Relaxed surfaces of P4Se3 (Pnma)

Miller indices refer to the conventional cell with roughly a = 11.0 Å, b = 9.8 Å, c = 13.8 Å. A slab's termination, or an adsorbate's site, needn't be the most stable one. Unless it was free, the lattice is the bulk crystal's, which may come from another functional.

A (201) slab (96 P and 72 Se atoms), relaxed in r2SCAN+rVV10 with the first 100 atoms held:
168
Lattice="9.8184 0 0 0 29.9244 0 0 0 31.332" pbc="T T F"
Se 0.726 16.446 11.326
Se 4.183 16.446 11.326
Se 7.364 19.864 11.547
Se 0.733 22.355 11.542
Se 4.176 22.355 11.542
P 1.336 24.514 11.693
P 3.574 24.514 11.693
Se 2.455 6.885 11.932
P 1.341 18.486 12.046
P 3.569 18.486 12.046
P 7.364 24.882 12.018
P 1.341 3.506 12.053
P 3.569 3.506 12.053
P 2.455 15.21 12.104
P 7.364 29.832 12.403
Se 7.364 2.155 12.619
Se 2.455 27.769 12.635
P 2.455 0.093 12.851
P 7.364 14.715 13.15
P 2.455 5.042 13.235
P 6.25 11.438 13.208
P 8.478 11.438 13.208
P 6.25 26.418 13.201
P 8.478 26.418 13.201
Se 7.364 23.039 13.321
P 6.245 5.41 13.561
P 8.483 5.41 13.561
Se 5.642 7.569 13.711
Se 9.085 7.569 13.711
Se 2.455 10.061 13.707
Se 5.635 13.479 13.928
Se 9.093 13.479 13.928
P 2.455 18.158 13.956
Se 2.455 15.919 14.246
Se 0.733 0.319 14.303
Se 4.176 0.319 14.303
P 6.245 18.107 14.445
P 8.483 18.107 14.445
P 2.455 27.149 14.796
P 7.364 8.387 14.933
P 2.455 11.981 14.876
P 2.455 22.896 14.944
Se 5.635 25.405 15.113
Se 9.093 25.405 15.113
Se 0.726 21.46 15.209
Se 4.183 21.46 15.209
P 7.364 4.959 15.446
P 2.455 8.553 15.388
P 7.364 23.969 15.378
P 7.364 19.716 15.526
P 1.336 28.758 15.876
P 3.574 28.758 15.876
Se 5.642 16.621 16.018
Se 9.085 16.621 16.018
Se 7.364 1.021 16.075
Se 0.726 3.462 16.394
Se 4.183 3.462 16.394
P 7.364 28.707 16.365
Se 7.364 6.88 16.615
Se 0.733 9.371 16.61
Se 4.176 9.371 16.61
P 1.336 11.53 16.761
P 3.574 11.53 16.761
Se 2.455 23.826 17
P 1.341 5.502 17.114
P 3.569 5.502 17.114
P 7.364 11.898 17.086
P 1.341 20.446 17.121
P 3.569 20.446 17.121
P 2.455 2.226 17.172
P 7.364 16.848 17.471
Se 2.455 14.785 17.703
Se 7.364 19.095 17.687
P 2.455 17.033 17.919
P 7.364 1.731 18.218
P 6.25 13.434 18.269
P 8.478 13.434 18.269
P 2.455 21.983 18.303
P 6.25 28.378 18.276
P 8.478 28.378 18.276
Se 7.364 10.055 18.389
P 6.245 22.351 18.629
P 8.483 22.351 18.629
Se 5.642 24.509 18.779
Se 9.085 24.509 18.779
Se 2.455 27.001 18.775
Se 5.635 0.495 18.996
Se 9.093 0.495 18.996
P 2.455 5.174 19.024
Se 2.455 2.935 19.314
Se 0.733 17.259 19.371
Se 4.176 17.259 19.371
P 6.245 5.123 19.513
P 8.483 5.123 19.513
P 2.455 14.165 19.864
P 2.455 28.922 19.944
P 7.364 25.327 20.001
Se 5.635 12.421 20.181
Se 9.093 12.421 20.181
P 7.364 10.985 20.446
P 7.364 8.102 6.994
P 2.455 12.754 7.599
Se 2.455 10.5 7.656
Se 7.364 6.187 8.175
P 6.251 9.579 8.249
P 8.477 9.579 8.249
Se 5.644 20.246 8.587
Se 9.084 20.246 8.587
Se 2.455 23.059 8.638
P 6.247 18.085 8.656
P 8.48 18.085 8.656
Se 0.733 13.171 8.996
Se 4.176 13.171 8.996
P 6.246 1.188 9.375
P 8.481 1.188 9.375
P 7.364 21.185 9.707
P 2.455 24.971 9.814
P 2.455 5.955 9.876
P 2.455 10.168 9.872
Se 0.726 4.527 10.144
Se 4.183 4.527 10.144
Se 5.642 8.461 10.099
Se 9.086 8.461 10.099
P 7.364 7.002 10.275
P 2.455 21.547 10.31
P 7.364 2.786 10.465
P 7.364 17.839 10.574
P 1.337 11.898 10.745
P 3.573 11.898 10.745
Se 5.654 29.609 10.93
Se 9.074 29.609 10.93
Se 7.364 14.007 11.003
P 7.364 11.773 11.299
P 2.455 9.968 20.056
Se 0.734 8.511 20.248
Se 4.175 8.511 20.248
P 7.364 6.853 20.383
P 7.364 21.905 20.513
P 2.455 25.524 20.49
P 1.34 15.772 20.943
P 3.569 15.772 20.943
Se 7.364 18.021 21.152
Se 5.642 3.854 21.266
Se 9.086 3.854 21.266
P 7.364 15.778 21.373
Se 0.732 20.359 21.432
Se 4.178 20.359 21.432
Se 7.364 23.817 21.685
Se 0.743 26.354 21.712
Se 4.166 26.354 21.712
P 1.335 28.515 21.826
P 3.574 28.515 21.826
P 1.34 22.442 22.002
P 3.569 22.442 22.002
P 1.341 7.416 22.114
P 3.568 7.416 22.114
Se 2.455 10.811 22.145
P 2.455 19.187 22.314
Se 7.364 6.526 22.6
P 7.364 4.273 22.663
P 2.455 8.909 23.349
P 6.25 15.381 23.266
P 8.478 15.381 23.266
P 7.364 18.658 23.32
P 2.455 22.249 23.93
Se 5.637 17.398 24.044
Se 9.09 17.398 24.044
Se 2.455 20.05 24.395

A (111) slab (64 P and 48 Se atoms), relaxed in r2SCAN+rVV10 with the first 60 atoms held:
112
Lattice="14.6558 0 0 6.5776 15.7291 0 0 0 29.1723" pbc="T T F"
Se 12.169 10.099 10.987
P 16.846 13.631 11.059
P 7.615 4.121 11.602
P 10.965 5.476 11.654
Se 15.642 9.008 11.726
P 11.078 11.912 11.741
P 5.684 5.21 11.906
Se 5.026 1.697 12.015
Se 11.602 3.374 12.138
Se 5.592 11.156 12.294
P 8.677 0.595 12.541
P 15.353 12.864 12.524
Se 8.798 14.551 12.501
P 1.465 0.924 12.83
P 12.081 8.78 12.825
Se 13.893 14.544 12.85
P 4.638 9.205 12.93
Se 13.901 0.496 12.963
P 6.116 3.351 13.074
P 9.579 11.143 13.214
P 17.332 13.619 13.241
Se 9.862 8.915 13.253
P 16.497 4.537 13.409
P 14.518 5.556 13.621
Se 10.35 0 13.933
P 11.51 12.013 13.935
Se 6.311 8.401 14.214
P 6.229 11.959 14.297
Se 12.838 10.25 14.364
Se 3.302 5.762 14.603
Se 17.932 9.967 14.569
Se 8.396 5.48 14.808
P 15.004 3.77 14.875
Se 14.922 7.328 14.959
Se 4.305 0 15.239
P 9.723 3.716 15.237
P 6.715 10.173 15.552
P 4.736 11.192 15.763
P 3.901 2.11 15.931
Se 11.371 6.815 15.92
P 11.654 4.587 15.959
P 15.117 12.378 16.098
P 16.595 6.524 16.242
Se 7.332 15.233 16.209
Se 7.341 1.185 16.322
P 9.152 6.949 16.347
P 19.769 14.805 16.342
P 5.88 2.865 16.648
P 12.556 15.134 16.632
Se 12.435 1.178 16.672
Se 15.641 4.573 16.878
Se 9.631 12.355 17.035
Se 16.208 14.032 17.157
P 15.549 10.519 17.266
P 10.155 3.817 17.431
Se 5.591 6.721 17.447
P 10.268 10.253 17.518
P 13.618 11.608 17.57
P 4.388 2.098 18.114
Se 9.065 5.63 18.185
P 8.515 7.854 7.023
P 6.483 8.776 7.188
Se 9.883 9.167 8.22
Se 14.968 8.766 8.343
P 7.034 7.043 8.477
Se 6.77 10.6 8.475
Se 10.893 3.395 8.77
P 16.404 7.103 8.794
Se 17.849 10.308 9.426
P 10.497 5.494 9.474
P 3.624 8.102 9.495
P 0.444 0.004 9.642
Se 7.323 2.903 9.735
P 8.452 9.903 9.803
P 5.121 2.456 9.887
Se 13.929 4.56 9.888
P 15.635 10.298 9.856
P 12.551 2.793 10.17
Se 4.345 4.545 10.223
P 12.476 6.246 10.205
Se 7.593 7.918 10.467
Se 16.205 15.727 10.576
Se 1.539 1.661 10.687
P 7.471 13.886 10.815
P 16.835 7.261 10.98
P 20.195 14.966 11.122
P 1.038 0.763 18.051
P 4.398 8.468 18.192
P 13.762 1.844 18.358
Se 19.695 14.068 18.485
Se 5.028 0.002 18.596
Se 13.641 7.811 18.706
Se 16.889 11.184 18.95
P 8.757 9.483 18.967
P 8.683 12.936 19.002
P 5.598 5.431 19.317
Se 7.305 11.169 19.284
P 16.112 13.274 19.285
P 12.781 5.826 19.37
Se 13.91 12.826 19.438
P 20.79 15.725 19.53
Se 3.385 5.421 19.746
P 17.609 7.627 19.677
P 10.737 10.235 19.698
P 4.829 8.626 20.378
Se 10.34 12.334 20.402
Se 14.463 5.129 20.698
P 14.2 8.686 20.695
Se 6.266 6.963 20.829
Se 11.35 6.562 20.952
P 14.751 6.953 21.984
P 12.719 7.875 22.149

A (101) slab (64 P and 48 Se atoms), relaxed in r2SCAN+rVV10:
112
Lattice="9.8184 0 0 0 17.6822 0 0 0 34.3964" pbc="T T F"
Se 0.73 15.359 7.061
Se 4.18 15.359 7.061
P 1.34 17.513 7.228
P 3.569 17.513 7.228
P 2.455 14.37 8.12
P 2.455 4.818 8.478
Se 0.726 3.523 9.117
Se 4.183 3.523 9.117
P 2.455 17.676 9.155
P 6.247 0.143 9.579
P 8.481 0.143 9.579
Se 2.455 15.596 10.015
P 7.364 1.988 10.163
Se 2.455 6.285 10.187
Se 2.455 10.194 10.904
P 1.341 3.065 11.233
P 3.569 3.065 11.233
Se 5.649 7.522 11.525
Se 9.079 7.522 11.525
Se 5.65 16.826 11.502
Se 9.077 16.826 11.502
P 2.455 12.296 11.682
P 2.455 4.869 11.94
P 6.243 5.437 12.117
P 8.485 5.437 12.117
Se 7.364 2.01 12.408
P 7.364 8.696 12.404
P 7.364 17.476 12.826
P 2.455 9.046 12.852
P 2.455 0.112 13.264
P 1.335 12.234 13.616
P 3.575 12.234 13.616
Se 2.455 15.582 13.703
P 7.364 12.903 13.804
Se 0.737 10.089 13.894
Se 4.173 10.089 13.894
P 7.364 5.648 14.04
Se 7.364 7.844 14.502
Se 0.727 0.737 14.582
Se 4.182 0.737 14.582
P 6.249 14.639 14.66
P 8.478 14.639 14.66
Se 0.724 4.346 15.423
Se 4.185 4.346 15.423
P 1.339 6.51 15.4
P 3.57 6.51 15.4
Se 7.364 11.353 15.439
P 2.455 15.61 15.952
Se 7.364 1.847 16.054
P 1.336 17.461 16.523
P 3.573 17.461 16.523
P 2.455 3.449 16.574
Se 5.637 14.028 16.731
Se 9.091 14.028 16.731
P 2.455 11.704 17.123
P 7.364 17.524 17.089
P 2.455 6.854 17.307
P 7.364 12.674 17.273
Se 0.727 10.349 17.665
Se 4.182 10.349 17.665
P 7.364 3.246 17.823
P 6.245 6.916 17.873
P 8.482 6.916 17.873
Se 2.455 4.849 18.342
P 7.364 8.768 18.444
P 6.249 0.186 18.997
P 8.479 0.186 18.997
Se 5.633 2.349 18.974
Se 9.094 2.349 18.974
Se 2.455 13.024 18.957
P 1.34 9.738 19.737
P 3.569 9.738 19.737
Se 5.636 5.959 19.814
Se 9.091 5.959 19.814
Se 2.455 16.534 19.894
P 2.455 1.048 20.356
Se 5.646 14.289 20.502
Se 9.082 14.289 20.502
P 2.455 11.474 20.593
Se 7.364 8.796 20.694
P 6.244 12.143 20.78
P 8.484 12.143 20.78
P 7.364 6.583 21.133
P 7.364 15.332 21.544
P 2.455 6.902 21.571
Se 2.455 4.685 21.988
P 2.455 15.682 21.993
P 1.334 1.258 22.28
P 3.575 1.258 22.28
P 7.364 1.826 22.457
P 7.364 12.082 22.714
Se 0.741 7.551 22.895
Se 4.168 7.551 22.895
Se 0.74 16.856 22.872
Se 4.17 16.856 22.872
P 6.25 3.631 23.164
P 8.478 3.631 23.164
Se 7.364 14.184 23.492
Se 7.364 0.41 24.209
P 2.455 4.708 24.233
Se 7.364 8.782 24.381
P 1.338 6.553 24.817
P 3.571 6.553 24.817
P 7.364 6.702 25.241
Se 5.635 3.172 25.279
Se 9.093 3.172 25.279
P 7.364 1.878 25.919
P 7.364 10.008 26.277
P 6.249 6.865 27.168
P 8.479 6.865 27.168
Se 5.639 9.019 27.336
Se 9.089 9.019 27.336

A (012) slab (64 P and 48 Se atoms), relaxed in r2SCAN+rVV10:
112
Lattice="10.8808 0 0 0 24.0805 0 0 0 29.5908" pbc="T T F"
Se 3.929 23.315 6.871
P 5.853 4.523 6.956
P 5.302 21.668 7.561
Se 4.474 5.939 8.021
P 6.06 2.757 8.301
P 7.656 4.313 8.265
Se 3.877 20.494 8.848
P 3.09 23.976 8.843
Se 6.432 22.774 9.166
Se 1.518 7.612 9.696
P 10.238 12.812 9.837
Se 7.241 5.638 10.036
Se 4.8 3.216 10.099
P 3.054 22.145 10.131
P 4.994 5.47 10.165
P 4.716 23.63 10.337
P 0.175 5.949 10.41
P 9.958 24.008 10.572
P 8.325 1.439 10.78
Se 0.749 14.284 10.808
P 10.451 18.082 10.905
Se 1.825 18.171 10.936
Se 10.01 20.292 10.949
P 10.189 11.037 11.187
P 8.538 12.535 11.264
Se 1.652 4.763 11.643
P 2.448 8.249 11.637
Se 0.84 0.781 11.673
Se 9.206 3.109 11.999
Se 9.997 7.041 12.08
P 8.358 23.724 12.112
Se 3.973 15.687 12.645
P 2.159 19.545 12.687
P 0.399 20.921 12.698
P 6.053 20.884 12.761
P 2.532 6.402 12.898
Se 0.675 11.546 12.893
P 0.403 13.79 12.983
Se 9.026 13.87 13.009
Se 10.088 17.567 13.072
P 0.879 7.881 13.191
P 10.657 1.949 13.288
P 6.387 8.131 13.419
P 5.264 14.009 13.413
Se 3.606 2.211 13.631
P 5.867 2.206 13.675
Se 4.718 22.407 13.74
Se 6.212 4.441 13.785
P 8.055 9.572 13.782
Se 9.246 0.351 14.048
P 6.029 19.099 14.101
P 0.447 19.161 14.066
P 7.732 20.543 14.196
Se 4.6 9.013 14.46
Se 3.721 12.849 14.591
P 2.994 16.353 14.556
P 7.887 7.728 15.035
Se 7.16 11.232 15
Se 6.281 15.068 15.131
P 3.149 3.538 15.395
P 10.434 4.919 15.525
P 4.852 4.981 15.49
Se 1.634 23.73 15.542
P 2.825 14.509 15.809
Se 4.669 19.64 15.806
Se 6.163 1.674 15.85
P 5.014 21.874 15.915
Se 7.275 21.87 15.96
P 5.617 10.072 16.177
P 4.494 15.95 16.172
P 0.224 22.131 16.302
P 10.002 16.199 16.399
Se 0.793 6.513 16.519
Se 1.855 10.21 16.582
P 10.478 10.29 16.608
Se 10.205 12.534 16.698
P 8.349 17.678 16.693
P 4.827 3.197 16.83
P 10.482 3.159 16.893
P 8.722 4.536 16.904
Se 6.908 8.394 16.946
P 2.523 0.356 17.479
Se 0.884 17.04 17.511
Se 1.675 20.971 17.592
Se 9.229 19.317 17.947
Se 10.041 23.3 17.918
P 8.432 15.832 17.954
P 2.342 11.545 18.327
P 0.692 13.043 18.404
Se 0.87 3.789 18.642
Se 9.056 5.91 18.655
P 0.43 5.998 18.686
Se 10.132 9.796 18.783
P 2.556 22.641 18.811
P 0.923 0.073 19.018
P 10.706 18.131 19.18
P 6.165 0.451 19.254
P 5.886 18.61 19.426
P 7.827 1.935 19.46
Se 6.081 20.864 19.492
Se 3.64 18.443 19.555
P 0.643 11.268 19.754
Se 9.362 16.468 19.895
Se 4.448 1.307 20.424
P 7.791 0.105 20.748
Se 7.004 3.587 20.742
P 3.225 19.768 21.326
P 4.821 21.323 21.29
Se 6.407 18.142 21.569
P 5.579 2.412 22.03
P 5.028 19.557 22.635
Se 6.952 0.766 22.72
